Relaxed structures from a DFT study of the I2 stacking fault on (0001) in a random wurtzite Al0.833Y0.167N alloy

They can include metastable forms and reference structures, such as a clean host or a free molecule. Learned potentials proposed many of the starting structures, and made any amorphous part.

The alloy (Al60N72Y12), relaxed in r2SCAN:
144
Lattice="9.6827 -5.5903 0 0 11.1806 0 0 1.8634 15.3438" pbc="T T T"
Al 1.638 0.833 0.242
Al 4.875 0.98 0.215
Y 0.088 3.801 0.236
Y 8.011 6.435 0.174
Al 6.388 -1.806 0.314
Al 8.041 0.96 0.301
Al 6.501 3.643 0.333
Al 3.353 3.853 0.313
Al 1.687 6.575 0.271
Al 4.775 6.623 0.345
Al 0.033 9.199 0.291
Al 3.133 9.307 0.253
N 1.392 0.756 2.119
N 5.028 1.078 2.058
N 2.95 9.192 2.137
N 9.617 3.664 2.195
N 6.488 3.772 2.241
N 3.257 4.044 2.176
N 1.602 6.514 2.187
N 6.699 -2.006 2.297
N 8.123 0.931 2.277
N 4.851 6.616 2.268
N 0.158 3.652 2.415
N 8.08 6.437 2.458
Al 8.243 -0.969 2.828
Y 4.775 -0.936 2.767
Al 6.477 1.95 2.798
Y 3.154 1.957 2.754
Al 4.879 4.741 2.806
Al 3.164 7.432 2.82
Al 0.078 7.466 2.791
Al 1.47 10.178 2.802
Al 9.664 -3.807 2.918
Al 8.086 4.583 2.884
Al 1.662 4.749 2.894
Al 6.507 7.323 2.916
N 8.368 -0.978 4.664
N 6.214 2.017 4.67
N 4.786 4.63 4.747
N 3.266 7.477 4.725
N 0.301 7.588 4.661
N 1.578 10.295 4.73
N 0.054 1.81 4.825
N 8.108 4.507 4.797
N 1.676 4.714 4.803
N 3.118 1.949 4.948
N 6.467 7.109 4.874
N 4.584 -0.727 5.044
Y 6.509 -1.888 5.223
Y 8.118 1.072 5.332
Al 4.736 6.419 5.344
Al 8.188 6.355 5.347
Al 1.631 0.906 5.436
Al 0.123 3.681 5.38
Al 3.187 3.766 5.425
Al 6.393 3.791 5.373
Al 1.684 6.546 5.397
Al 0.09 9.314 5.366
Al 3.084 9.299 5.389
Al 4.73 1.15 5.452
N 8.368 6.34 7.25
N 4.522 6.356 7.226
N 1.72 0.856 7.335
N 4.876 1.349 7.325
N 0.001 3.692 7.332
N 3.087 3.732 7.316
N 6.47 3.865 7.342
N 1.502 6.457 7.328
N 2.978 9.112 7.255
N 0.054 9.226 7.276
N 6.662 -1.736 7.357
N 8.069 1.063 7.543
Y 4.74 -0.802 7.817
Y 6.445 7.322 7.787
Al 0.125 1.794 7.896
Al 3.198 1.951 7.944
Al 1.535 4.639 7.928
Al 4.68 4.572 7.859
Al 8.226 4.569 7.862
Al 3.075 7.356 7.93
Al 1.582 10.196 7.918
Al 8.132 -0.813 7.981
Al 6.475 2.039 8.03
Al 0.03 7.458 8.013
N 4.566 4.453 9.734
N 0.168 1.738 9.81
N 8.402 4.475 9.767
N 1.726 10.257 9.83
N 8 -0.674 9.864
N 3.21 1.843 9.897
N 1.488 4.624 9.877
N 3.165 7.424 9.906
N 6.449 1.994 9.965
N 0.103 7.435 9.966
N 6.203 7.482 10.007
N 4.819 -0.825 10.05
Y 6.47 5.335 10.396
Al 3.148 5.478 10.388
Al 9.612 0.011 10.489
Al 6.404 0.125 10.547
Al 4.757 2.744 10.53
Al 8.188 2.737 10.526
Al 1.636 2.761 10.485
Al 1.651 8.481 10.465
Al 4.721 8.502 10.537
Al 0.144 11.12 10.453
Y 8.066 -2.747 10.619
Al 3.225 0.05 10.561
N 3.298 5.323 12.257
N 9.409 -0.178 12.437
N 1.586 2.766 12.423
N 1.635 8.716 12.354
N 4.752 8.675 12.428
N 0.039 11.202 12.406
N 3.206 0.133 12.498
N 6.384 0.072 12.478
N 8.149 2.734 12.46
N 4.862 2.763 12.508
N 6.71 5.36 12.552
Y 1.604 6.568 12.83
N 7.948 -2.879 12.883
Y 4.953 6.559 13.034
Al 9.677 -1.945 13.092
Al 6.315 -1.72 13.14
Al 1.587 0.947 13.059
Al 7.957 0.92 13.072
Al 4.804 0.956 13.135
Al 6.539 3.607 13.122
Al 3.226 3.653 13.071
Al 0.013 9.373 13.059
Al 3.195 9.498 13.078
Al 8.149 6.357 13.153
N 0.216 3.631 14.902
N 6.194 -1.671 15.005
N 7.843 1.049 14.976
N 6.466 3.705 15.02
N 8.122 6.17 15.008
N 1.931 6.696 14.976
N 0.031 9.228 15.007
N 3.209 9.378 15.005
N 1.578 12.06 14.968
N 4.753 0.969 15.128
N 3.251 3.769 15.062
N 4.986 6.598 15.24

The alloy (Al60N72Y12), relaxed in r2SCAN:
144
Lattice="9.6827 -5.5903 0 0 11.1806 0 1.6138 -0.9317 15.3708" pbc="T T T"
Al 1.627 0.841 0.233
Al 4.881 0.984 0.194
Y 8.006 6.424 0.165
Al 3.13 9.296 0.24
Al 6.403 -1.818 0.277
Al 8.046 0.962 0.275
Al 6.505 3.64 0.334
Al 9.71 3.607 0.279
Y 0.073 3.801 0.254
Al 3.341 3.841 0.314
Al 1.687 6.566 0.273
Al 4.778 6.611 0.329
N 5.031 1.078 2.037
N 1.391 0.761 2.112
N 2.945 9.189 2.13
N 6.73 -2.017 2.236
N 9.612 3.66 2.187
N 6.492 3.763 2.239
N 3.258 4.031 2.171
N 1.602 6.513 2.193
N 4.856 6.617 2.243
N 8.128 0.926 2.258
N 9.843 -1.931 2.425
N 8.088 6.429 2.444
Y 4.804 -0.958 2.71
Al 8.236 -0.968 2.823
Y 3.16 1.945 2.764
Al 6.483 1.931 2.788
Al 9.756 1.874 2.798
Al 4.88 4.742 2.79
Al 3.174 7.43 2.81
Al 1.465 10.179 2.796
Al 9.666 -3.802 2.909
Al 8.086 4.577 2.881
Al 1.674 4.744 2.89
Al 6.514 7.334 2.886
N 8.344 -0.975 4.659
N 1.55 -0.881 4.74
N 6.206 1.971 4.662
N 9.972 1.999 4.687
N 4.79 4.632 4.726
N 3.284 7.472 4.714
N 9.724 -3.757 4.811
N 8.087 4.501 4.793
N 1.7 4.711 4.794
N 6.466 7.13 4.806
N 4.587 -0.763 4.961
N 3.09 1.946 4.969
Y 6.502 -1.898 5.282
Al 6.367 3.754 5.338
Al 4.778 6.423 5.339
Al 8.162 6.374 5.296
Al 9.817 -1.876 5.35
Al 1.587 0.914 5.449
Al 4.695 1.088 5.411
Y 8.116 1.053 5.374
Al 9.742 3.736 5.396
Al 3.216 3.77 5.445
Al 1.715 6.545 5.363
Al 3.084 9.307 5.353
N 8.347 -4.809 7.168
N 4.618 6.377 7.229
N 2.965 9.139 7.211
N 9.737 -1.815 7.295
N 4.787 1.242 7.261
N 6.42 3.766 7.28
N 1.6 6.459 7.273
N 6.685 -1.721 7.43
N 1.625 0.881 7.372
N 3.176 3.748 7.363
N 9.658 3.663 7.358
N 8.101 1.05 7.622
Al 9.722 -3.682 7.84
Al 8.064 4.632 7.814
Y 4.732 -0.853 7.927
Al 3.15 1.927 7.912
Al 6.375 1.925 7.926
Al 4.769 4.611 7.934
Al 1.624 4.667 7.935
Y 6.516 7.33 7.929
Al 3.154 7.385 7.884
Al 1.565 10.184 7.927
Al 9.819 1.83 7.957
Al 8.183 -0.839 8.076
N 9.564 -3.448 9.741
N 7.824 4.811 9.72
N 6.18 1.69 9.792
N 10.054 1.722 9.833
N 3.363 7.48 9.819
N 1.788 10.145 9.834
N 3.09 1.833 9.871
N 4.793 4.632 9.905
N 1.686 4.651 9.911
N 8.107 -0.811 10.013
N 6.431 -3.633 10.118
N 4.839 -0.937 10.166
Y 8.103 2.651 10.276
Al 4.736 2.685 10.414
Al 1.506 2.817 10.427
Al 3.26 5.684 10.443
Al 6.344 5.678 10.532
Al 1.793 8.344 10.49
Y 9.658 -5.498 10.556
Al 4.853 -2.756 10.644
Al 8.012 -2.661 10.565
Al 3.239 -0.014 10.578
Al 6.412 -0.02 10.615
Al 9.815 -0.02 10.554
N 4.852 2.518 12.282
N 3.255 5.898 12.34
N 10.979 -2.992 12.372
N 6.391 5.81 12.422
N 1.675 8.405 12.435
N 7.993 -2.739 12.492
N 9.782 -0.051 12.481
N 3.178 -0.029 12.491
N 8.318 2.591 12.465
N 4.828 -2.702 12.575
N 6.497 -0.02 12.577
N 9.555 5.499 12.843
Y 3.163 3.755 12.853
Al 7.937 -4.543 13.137
Al 9.563 -1.875 13.067
Al 1.577 0.849 13.095
Al 4.825 0.85 13.104
Al 8.17 0.842 13.115
Al 9.759 3.565 13.131
Y 6.535 3.703 13.073
Al 1.647 6.579 13.073
Al 4.822 6.658 13.093
Al 3.209 9.325 13.103
Al 6.423 -1.845 13.172
N 1.81 0.847 14.913
N 7.808 -4.482 14.999
N 9.462 -1.743 14.967
N 8.088 0.925 15.02
N 9.729 3.369 14.996
N 3.531 3.889 15
N 1.656 6.432 15.022
N 4.824 6.562 15.02
N 3.188 9.267 15.005
N 4.859 0.972 15.084
N 6.373 -1.834 15.157
N 6.596 3.787 15.269

The alloy (Al60N72Y12), relaxed in r2SCAN:
144
Lattice="9.6827 -5.5903 0 0 11.1806 0 -1.6138 -0.9317 15.3541" pbc="T T T"
Al 1.647 0.833 0.247
Al 4.869 0.991 0.209
Y 0.085 3.796 0.218
Y 8.006 6.425 0.161
Al 3.138 9.302 0.244
Al 6.384 -1.809 0.301
Al 8.036 0.966 0.292
Al 6.496 3.642 0.337
Al 3.35 3.842 0.326
Al 1.698 6.576 0.267
Al 4.776 6.619 0.348
Al 0.037 9.201 0.282
N 1.407 0.756 2.123
N 5.02 1.082 2.054
N 2.951 9.187 2.126
N 6.485 3.765 2.243
N 3.262 4.027 2.188
N 1.61 6.511 2.185
N -0.065 9.255 2.185
N 6.7 -2.011 2.269
N 8.121 0.929 2.281
N 4.85 6.613 2.265
N 8.081 -4.751 2.438
N 0.164 3.648 2.398
Al 1.47 -1.007 2.795
Al 8.242 -0.988 2.811
Y 4.783 -0.943 2.753
Y 3.159 1.949 2.804
Al 6.471 1.943 2.801
Al 4.881 4.739 2.809
Al 3.166 7.434 2.819
Al 0.084 7.466 2.782
Al 6.512 -3.851 2.898
Al -0.021 1.779 2.9
Al 8.084 4.579 2.876
Al 1.665 4.742 2.888
N 8.369 -1.018 4.646
N 1.563 -0.892 4.719
N 6.205 1.992 4.682
N 3.27 7.489 4.72
N 0.309 7.585 4.658
N 6.469 -4.059 4.831
N 0.037 1.804 4.805
N 8.092 4.497 4.785
N 4.792 4.633 4.75
N 1.687 4.705 4.802
N 4.587 -0.734 5.027
N 3.107 1.936 5.02
Al 8.164 -4.832 5.327
Y 6.506 -1.893 5.255
Y 8.137 1.03 5.288
Al 4.756 6.439 5.321
Al 3.077 -1.862 5.385
Al 1.582 0.888 5.431
Al 0.137 3.666 5.372
Al 3.205 3.774 5.445
Al 6.387 3.766 5.375
Al 1.702 6.544 5.388
Al 0.069 9.313 5.367
Al 4.732 1.119 5.479
N 8.319 -4.858 7.22
N 2.95 -2.016 7.249
N 4.553 6.417 7.19
N 1.606 0.835 7.321
N 0.057 3.669 7.331
N 3.143 3.738 7.347
N 6.454 3.792 7.343
N 1.552 6.459 7.316
N 0.001 9.227 7.279
N 6.679 -1.725 7.393
N 4.874 1.304 7.371
N 8.161 0.932 7.489
Al 3.11 1.894 7.834
Y 6.464 -3.842 7.852
Al 1.524 -0.993 7.942
Y 4.745 -0.834 7.903
Al 0.033 1.795 7.898
Al 1.587 4.647 7.946
Al 8.156 4.566 7.887
Al 4.712 4.661 7.863
Al 3.096 7.409 7.901
Al 8.211 -0.91 8.033
Al 6.588 1.914 7.952
Al 0.058 7.447 7.965
N 2.939 1.683 9.732
N 6.76 1.726 9.842
N 8.249 4.53 9.805
N 4.625 4.798 9.753
N 3.21 7.559 9.84
N 1.614 -0.948 9.888
N -0.138 1.825 9.854
N 1.567 4.651 9.909
N 0.133 7.483 9.867
N 6.348 -3.501 10.033
N 8.174 -0.953 10.001
N 4.831 -0.806 10.154
Y 4.822 2.645 10.294
Al 1.512 2.698 10.387
Al 3.134 5.726 10.437
Al 7.986 -2.786 10.531
Al 0.028 -0.033 10.474
Al 8.224 2.739 10.485
Al 0.046 5.698 10.482
Al 1.644 8.437 10.518
Al 4.761 -2.678 10.604
Al 3.136 -0.014 10.585
Al 6.567 -0.03 10.581
Y 6.45 5.578 10.656
N 1.653 2.543 12.256
N 3.181 5.887 12.339
N -0.031 -0.026 12.418
N 8.113 2.826 12.428
N 0.035 5.938 12.366
N 7.8 -2.958 12.494
N 4.738 -2.72 12.521
N 3.221 -0.001 12.55
N 6.549 -0.034 12.508
N 5.066 2.614 12.486
N 1.621 8.521 12.469
Y -0.022 3.797 12.852
N 6.333 5.504 12.904
Y 3.305 3.775 13.048
Al 1.612 6.708 13.049
Al 8.065 -4.739 13.107
Al 6.329 -1.86 13.09
Al 1.591 0.878 13.088
Al 4.917 0.852 13.105
Al 8.096 0.999 13.084
Al 4.709 6.667 13.143
Al -0.01 9.334 13.054
Al 3.182 -1.814 13.159
Al 6.524 3.555 13.156
N -1.397 0.821 14.917
N 6.222 -1.741 14.991
N 4.847 0.924 15.013
N 6.502 3.361 15.007
N 0.323 3.899 14.996
N -1.572 6.434 15.026
N 1.61 6.577 14.986
N 4.573 6.706 15.006
N -0.025 9.264 14.966
N 3.134 -1.82 15.142
N 1.629 0.983 15.071
N 3.369 3.8 15.252

The alloy (Al60N72Y12), relaxed in r2SCAN:
144
Lattice="9.6827 -5.5903 0 0 11.1806 0 1.6138 0.9317 15.3496" pbc="T T T"
Al 1.595 0.802 0.223
Al 4.873 0.996 0.23
Y 0.072 3.72 0.213
Al 3.131 9.284 0.249
Al 6.416 -1.809 0.308
Al 8.034 0.952 0.311
Al 9.698 3.592 0.278
Y 8.018 6.392 0.267
Al 1.683 6.552 0.276
Al 6.517 3.647 0.35
Al 3.342 3.847 0.365
Al 4.812 6.644 0.373
N 1.339 0.75 2.101
N 5.031 1.093 2.068
N 2.929 9.186 2.128
N 9.589 3.666 2.192
N 3.261 4.034 2.221
N 1.601 6.512 2.193
N 6.717 -2.014 2.287
N 8.117 0.926 2.286
N 6.505 3.776 2.258
N 4.86 6.636 2.294
N 9.846 -1.953 2.399
N 8.074 6.432 2.511
Y 4.78 -0.951 2.706
Y 3.127 1.935 2.741
Al 8.25 -0.976 2.815
Al 9.753 1.875 2.787
Al 6.481 1.951 2.813
Al 4.887 4.743 2.817
Al 3.154 7.436 2.827
Al 1.447 10.174 2.793
Al 9.657 -3.807 2.949
Al 8.079 4.578 2.938
Al 1.663 4.746 2.898
Al 6.509 7.338 2.951
N 8.376 -0.996 4.646
N 6.223 2.01 4.684
N 9.974 2.009 4.661
N 3.255 7.487 4.724
N 1.552 10.304 4.724
N 9.74 -3.771 4.849
N 4.8 4.644 4.768
N 1.688 4.722 4.81
N 3.107 1.961 4.948
N 8.086 4.521 4.852
N 6.473 7.139 4.905
N 4.56 -0.737 4.952
Y 6.491 -1.849 5.225
Y 8.13 1.041 5.326
Al 4.731 6.443 5.343
Al 9.822 -1.891 5.379
Al 1.631 0.905 5.446
Al 4.716 1.113 5.403
Al 9.756 3.729 5.385
Al 3.206 3.776 5.441
Al 6.373 3.771 5.421
Al 8.195 6.378 5.387
Al 1.681 6.558 5.394
Al 3.074 9.32 5.368
N 4.859 1.269 7.245
N 4.501 6.418 7.214
N 2.953 9.156 7.234
N 9.739 -1.861 7.31
N 1.726 0.857 7.35
N 9.687 3.64 7.292
N 8.4 6.379 7.315
N 1.49 6.484 7.319
N 6.65 -1.705 7.354
N 3.137 3.75 7.362
N 6.429 3.806 7.424
N 8.082 0.951 7.534
Y 6.447 7.347 7.752
Al 9.877 -3.707 7.882
Y 4.727 -0.83 7.902
Al 3.242 1.933 7.901
Al 8.177 4.586 7.887
Al 4.673 4.688 7.922
Al 3.037 7.407 7.911
Al 1.541 10.188 7.938
Al 8.174 -0.914 8.022
Al 6.459 1.862 7.963
Al 9.662 1.858 7.99
Al 1.581 4.684 7.95
N 10.051 -3.541 9.772
N 6.409 1.533 9.831
N 3.334 1.828 9.824
N 8.266 4.558 9.761
N 4.579 4.847 9.814
N 3.08 7.512 9.847
N 8.123 -1.014 9.947
N 9.628 1.851 9.884
N 1.612 4.738 9.899
N 6.29 7.588 9.913
N 1.627 10.232 9.861
N 4.763 -0.974 10.137
Al 1.751 0.909 10.415
Al 3.169 3.678 10.389
Y 6.374 3.654 10.391
Y 8.235 6.641 10.442
Al 4.716 6.685 10.386
Al 9.78 -1.796 10.512
Al 8.053 0.842 10.475
Al 9.736 3.673 10.48
Al 1.51 6.578 10.455
Al 6.416 -1.822 10.562
Al 4.821 0.847 10.598
Al 3.162 9.296 10.563
N 1.663 0.822 12.343
N 3.264 3.431 12.283
N 4.867 6.815 12.252
N 7.984 0.916 12.432
N 9.63 3.718 12.405
N 1.339 6.661 12.373
N 6.487 -1.796 12.492
N 9.756 -1.796 12.469
N 4.821 0.854 12.543
N 3.144 9.293 12.491
N 6.414 3.52 12.615
N 8.403 6.722 12.672
Y 3.198 5.588 12.839
Al 1.652 2.653 12.921
Al 9.566 0.068 13.036
Al 4.837 8.497 13.038
Al 8.113 -2.64 13.116
Al 3.204 -0.061 13.056
Al 6.433 0.005 13.125
Al 4.802 2.675 13.132
Al 8.069 2.736 13.082
Al 9.801 5.512 13.056
Al 1.53 8.4 13.081
Y 6.531 5.679 13.151
N 1.775 2.61 14.78
N 9.735 5.248 14.939
N 7.882 -2.612 15.004
N 9.475 0.122 14.969
N 8.085 2.795 15.009
N 3.52 5.724 15.013
N 1.63 8.281 15.029
N 4.847 8.413 14.99
N 3.188 11.091 14.97
N 6.38 0.035 15.145
N 4.819 2.822 15.131
N 6.595 5.676 15.336

The alloy (Al60N72Y12), relaxed in r2SCAN:
144
Lattice="9.6827 -5.5903 0 0 11.1806 0 -1.6138 0.9317 15.3746" pbc="T T T"
Al 1.624 0.834 0.216
Al 4.861 0.983 0.217
Y 0.067 3.808 0.24
Al 6.411 -1.828 0.258
Al 8.005 0.984 0.291
Al 3.332 3.853 0.314
Y 8.061 6.472 0.329
Al 1.682 6.568 0.266
Al 4.813 6.618 0.324
Al -0.009 9.221 0.274
Al 3.135 9.278 0.254
Al 6.479 3.682 0.357
N 1.36 0.76 2.1
N 5.022 1.078 2.057
N 2.939 9.182 2.132
N 6.73 -2.036 2.243
N 3.252 4.035 2.183
N 1.598 6.511 2.184
N -0.095 9.261 2.189
N 8.107 0.932 2.273
N 6.482 3.776 2.262
N 4.864 6.627 2.262
N 0.162 3.647 2.421
N 8.084 6.431 2.552
Y 4.796 -0.965 2.7
Y 3.14 1.944 2.748
Al 8.239 -0.974 2.815
Al 6.469 1.947 2.807
Al 4.873 4.743 2.809
Al 3.16 7.429 2.816
Al 0.068 7.466 2.779
Al 1.455 10.177 2.784
Al 8.072 4.57 2.934
Al 1.666 4.749 2.9
Al 6.503 7.332 2.95
Al -0.009 1.791 2.96
N 8.363 -0.99 4.649
N 1.555 -0.881 4.714
N 6.216 2.003 4.682
N 3.26 7.483 4.718
N 0.293 7.59 4.657
N 8.083 4.505 4.847
N 4.789 4.64 4.754
N 1.688 4.724 4.814
N 4.567 -0.739 4.946
N 0.06 1.82 4.859
N 3.104 1.963 4.945
N 6.465 7.137 4.892
Y 6.488 -1.858 5.24
Y 8.127 1.048 5.336
Al 4.736 6.436 5.338
Al 1.634 0.898 5.441
Al 4.708 1.11 5.404
Al 0.135 3.702 5.377
Al 3.204 3.775 5.448
Al 6.364 3.771 5.409
Al 8.184 6.368 5.366
Al 1.688 6.56 5.397
Al 0.079 9.315 5.377
Al 3.078 9.32 5.362
N 4.84 1.271 7.246
N 4.522 6.405 7.203
N 2.966 9.159 7.23
N 8.381 -4.82 7.287
N 1.731 0.841 7.337
N 0.054 3.723 7.314
N 1.515 6.487 7.334
N 0.022 9.222 7.283
N 6.66 -1.711 7.365
N 3.137 3.749 7.365
N 6.422 3.811 7.406
N 8.083 0.965 7.555
Al 0.181 1.843 7.847
Y 6.45 7.342 7.78
Y 4.739 -0.827 7.906
Al 3.222 1.935 7.92
Al 6.437 1.894 7.943
Al 8.184 4.567 7.864
Al 1.583 4.678 7.95
Al 4.668 4.686 7.937
Al 3.086 7.413 7.903
Al 1.55 10.184 7.948
Al 8.179 -0.906 8.024
Al 0 7.451 8.001
N 0.342 1.961 9.712
N 8.293 4.508 9.73
N 6.365 1.583 9.791
N 4.572 4.845 9.842
N 3.2 7.538 9.828
N 6.305 -3.587 9.948
N 3.291 1.849 9.853
N 1.596 4.723 9.9
N -0.003 7.425 9.905
N 1.65 10.226 9.89
N 8.139 -0.986 9.96
N 4.807 -0.946 10.136
Al 8.007 0.902 10.392
Al 0.096 3.676 10.413
Y 6.386 3.689 10.41
Al 1.647 6.601 10.399
Y 8.208 -4.614 10.455
Al 1.725 0.906 10.465
Al 3.142 3.699 10.456
Al 4.779 6.656 10.486
Al 0.074 9.247 10.514
Al 6.446 -1.812 10.582
Al 4.792 0.88 10.574
Al 3.212 9.319 10.564
N 7.788 1.09 12.342
N 0.024 3.4 12.297
N 1.689 6.791 12.258
N 3.179 3.468 12.37
N 5.079 6.685 12.422
N 3.22 -1.825 12.485
N 6.527 -1.797 12.537
N 1.594 0.813 12.456
N 4.741 0.926 12.495
N -0.045 9.298 12.462
N 6.372 3.731 12.627
N 8.082 6.419 12.649
Y -0.034 5.591 12.816
Al 8.108 -2.892 13.041
Al 1.594 2.641 13.042
Al 4.866 -2.69 13.061
Al 3.189 -0.024 13.119
Al 6.336 0.078 13.058
Al 4.8 2.736 13.11
Al 7.988 2.819 13.106
Y 3.311 5.586 13.069
Al 6.494 5.552 13.136
Al 1.618 8.466 13.062
Al -0.008 11.105 13.116
N -1.413 2.712 14.884
N 4.662 -2.651 14.963
N 6.227 0.153 14.981
N 4.807 2.827 15.027
N 6.453 5.338 15.027
N 0.287 5.751 14.992
N 1.615 8.416 15.006
N -0.022 11.103 15.019
N 3.144 0.018 15.142
N 8.081 2.719 15.053
N 1.625 2.82 15.069
N 3.346 5.669 15.286

The alloy (Al60N72Y12), relaxed in r2SCAN:
144
Lattice="9.6827 -5.5903 0 0 11.1806 0 0 -1.8634 15.3499" pbc="T T T"
Al 1.654 0.788 0.244
Al 4.883 0.996 0.226
Y 0.058 3.725 0.18
Y 8.024 6.422 0.237
Al 6.395 -1.798 0.337
Al 8.021 0.997 0.33
Al 6.506 3.671 0.35
Al 3.334 3.84 0.342
Al 1.666 6.55 0.261
Al 0.012 9.202 0.267
Al 3.135 9.271 0.251
Al 4.789 6.628 0.374
N 1.391 0.749 2.122
N 5.038 1.091 2.065
N 2.934 9.177 2.13
N 9.594 3.675 2.184
N 3.251 4.034 2.201
N 1.59 6.509 2.179
N 6.693 -2.008 2.307
N 8.11 0.953 2.3
N 6.498 3.783 2.257
N 4.849 6.623 2.289
N 0.151 3.641 2.375
N 8.085 -4.745 2.475
Y 4.765 -0.941 2.737
Al 1.458 -1.009 2.798
Al 8.241 -0.968 2.804
Y 3.151 1.947 2.771
Al 6.479 1.958 2.82
Al 4.876 4.743 2.813
Al 3.15 7.427 2.816
Al 0.07 7.473 2.784
Al 6.507 -3.851 2.925
Al 9.672 -3.807 2.927
Al 8.082 4.586 2.92
Al 1.65 4.742 2.883
N 8.372 -0.992 4.642
N 1.558 -0.88 4.733
N 6.214 2.008 4.692
N 3.254 7.482 4.708
N 0.294 7.594 4.654
N 0.058 1.815 4.833
N 8.092 4.519 4.835
N 4.792 4.636 4.763
N 1.681 4.714 4.801
N 6.475 -4.065 4.861
N 4.568 -0.74 4.996
N 3.107 1.956 4.973
Y 6.499 -1.887 5.214
Y 8.128 1.045 5.327
Al 4.739 6.445 5.321
Al 8.187 -4.802 5.372
Al 3.071 -1.879 5.371
Al 4.715 1.119 5.436
Al 0.131 3.69 5.37
Al 3.198 3.776 5.444
Al 6.379 3.774 5.407
Al 1.685 6.555 5.386
Al 0.076 9.312 5.374
Al 1.625 0.905 5.46
N 2.948 -2.057 7.231
N 4.513 6.428 7.18
N 8.385 -4.802 7.286
N 6.637 -1.764 7.345
N 4.849 1.282 7.29
N 0.033 3.712 7.307
N 1.496 6.475 7.309
N 0.012 9.208 7.275
N 1.718 0.858 7.38
N 3.13 3.76 7.362
N 6.446 3.813 7.403
N 8.067 0.955 7.547
Y 6.437 -3.867 7.833
Y 4.72 -0.852 7.845
Al 1.546 -1.019 7.923
Al 0.16 1.865 7.904
Al 3.229 1.956 7.94
Al 8.204 4.589 7.854
Al 1.554 4.678 7.926
Al 4.693 4.695 7.87
Al 3.052 7.381 7.929
Al 8.135 -0.919 7.992
Al 9.677 1.838 8.001
Al 6.455 1.892 7.985
N 8.345 4.565 9.716
N 4.638 4.88 9.726
N 1.664 -0.992 9.828
N 0.306 2.021 9.817
N 8.03 -0.996 9.894
N 6.407 1.62 9.874
N 9.679 1.81 9.907
N 3.297 1.907 9.897
N 1.542 4.719 9.853
N 3.114 7.473 9.889
N 6.259 -3.646 10.024
N 4.756 -0.977 10.07
Al 3.187 3.859 10.34
Al 9.655 -1.777 10.434
Al 1.74 0.854 10.376
Y 6.447 3.768 10.38
Al 4.809 0.842 10.55
Al 8.052 0.853 10.451
Al 1.569 6.514 10.514
Al 4.701 6.61 10.524
Al 0.105 9.23 10.457
Y 8.195 -4.591 10.564
Al 3.191 -1.909 10.559
Al 6.368 -1.844 10.569
N 3.327 4.019 12.203
N 1.665 0.631 12.284
N 9.42 -1.735 12.373
N 8.012 0.933 12.391
N 0.052 9.219 12.379
N 3.2 -1.97 12.514
N 6.382 -1.864 12.508
N 4.809 0.732 12.456
N 1.561 6.499 12.453
N 4.836 6.588 12.471
N 6.776 3.962 12.612
N 8.181 -4.573 12.806
Y 1.62 2.799 12.798
Al 0.1 -0.153 13.02
Al 8.172 2.735 13.035
Al 3.227 5.686 13.036
Al 4.811 -2.792 13.128
Al 7.957 -2.684 13.15
Al 3.222 -0.133 13.074
Al 6.449 -0.033 13.065
Al 9.602 0.026 13.055
Y 4.939 2.851 13.123
Al 1.6 8.316 13.062
Al 6.468 5.752 13.169
N 0.229 -0.207 14.852
N 8.11 2.479 14.928
N 6.224 -5.403 15.04
N 6.454 0.039 14.991
N 1.898 2.928 14.98
N 0.007 5.507 15.012
N 3.217 5.606 14.982
N 1.588 8.287 14.972
N 4.756 -2.761 15.144
N 7.839 -2.623 15.059
N 3.247 0.028 15.082
N 4.968 2.879 15.313
